Relaxed point defects in SrS (Fm-3m)

Each is one defect in a periodic cell, named by the atoms that it adds and removes. Nearby atoms may have rearranged, and its site needn't be the most stable one. Unless it was free, the lattice is the bulk crystal's, which may come from another functional.

One Sr vacancy (S27Sr26, charge -2), relaxed in r2SCAN+rVV10:
53
Lattice="9.026 0 -9.026 0 9.026 -9.026 9.026 9.026 0" pbc="T T T"
S 12.042 12.04 -15.04
S 15.038 15.036 -15.039
S 9.028 9.025 -14.935
Sr 6.025 6.022 -12.031
S 9.028 6.004 -12.05
Sr 12.03 6.023 -12.032
S 6.005 9.025 -12.049
Sr 9.027 9.025 -12.044
S 12.048 9.025 -12.05
Sr 6.025 12.029 -12.031
S 9.027 12.047 -12.05
Sr 12.03 12.027 -12.033
S 15.038 12.04 -12.043
S 12.042 15.036 -12.043
Sr 6.077 2.949 -9.027
S 9.027 3.12 -9.028
S 6.005 6.004 -9.028
Sr 9.026 6.011 -9.028
S 12.048 6.003 -9.029
S 3.122 9.025 -9.028
Sr 6.013 9.025 -9.028
S 9.027 9.025 -9.029
Sr 12.042 9.025 -9.029
S 14.933 9.025 -9.03
S 6.005 12.047 -9.029
Sr 9.026 12.039 -9.028
S 12.048 12.047 -9.029
S 9.027 14.93 -9.029
Sr 11.977 15.101 -9.028
Sr 6.076 0 -6.077
Sr 9.026 2.949 -6.078
Sr 2.95 9.025 -6.08
Sr 9.027 15.101 -6.078
S 6.012 3.014 -6.013
S 3.016 6.01 -6.014
Sr 6.024 6.022 -6.025
S 9.027 6.004 -6.007
Sr 12.029 6.021 -6.026
S 6.005 9.025 -6.007
Sr 9.026 9.025 -6.014
S 12.048 9.025 -6.007
Sr 6.023 12.027 -6.025
S 9.027 12.047 -6.007
Sr 12.03 12.028 -6.026
S 9.026 9.025 -3.123
S 3.016 3.014 -3.018
S 6.012 6.01 -3.018
Sr 9.027 6.075 -2.952
Sr 6.077 9.025 -2.952
Sr 11.978 9.025 -2.954
Sr 9.027 11.975 -2.953
Sr 2.95 2.948 -0.003
Sr 6.077 6.075 -0.002
